Relaxed crystal structures

Se8S (C2), relaxed in r2SCAN+rVV10:
{"group": "C2", "cell": {"a": 22.175, "b": 4.351, "c": 4.961, "beta": 90.31}, "sites": [["S", "2a", 0, 0.2, 0], ["Se", "4c", 0.0373, 0.8924, 0.3242], ["Se", "4c", 0.3337, 0.2386, 0.0027], ["Se", "4c", 0.3738, 0.8986, 0.3351], ["Se", "4c", 0.2966, 0.8959, 0.6668]]}

Se9S (P3121), relaxed in r2SCAN+rVV10:
{"group": "P3_121", "cell": {"a": 4.308, "c": 49.704}, "sites": [["S", "3a", 0.2007, 0, "1/3"], ["Se", "6c", 0.0053, 0.231, 0.3649], ["Se", "6c", 0.7779, 0.7786, 0.3988], ["Se", "6c", 0.2345, 0.0068, 0.4325], ["Se", "6c", 0.0066, 0.2347, 0.4663], ["Se", "3b", 0.2211, 0, "5/6"]]}

Se8S (C2), relaxed in r2SCAN+rVV10:
{"group": "I2", "cell": {"a": 8.938, "b": 4.35, "c": 14.874, "beta": 123.89}, "sites": [["S", "2a", 0, 0.208, 0], ["Se", "4c", 0.115, 0.902, 0.1448], ["Se", "4c", 0.8839, 0.8909, 0.1796], ["Se", "4c", -0.0083, 0.2338, 0.3287], ["Se", "4c", 0.1107, 0.8921, 0.4794]]}
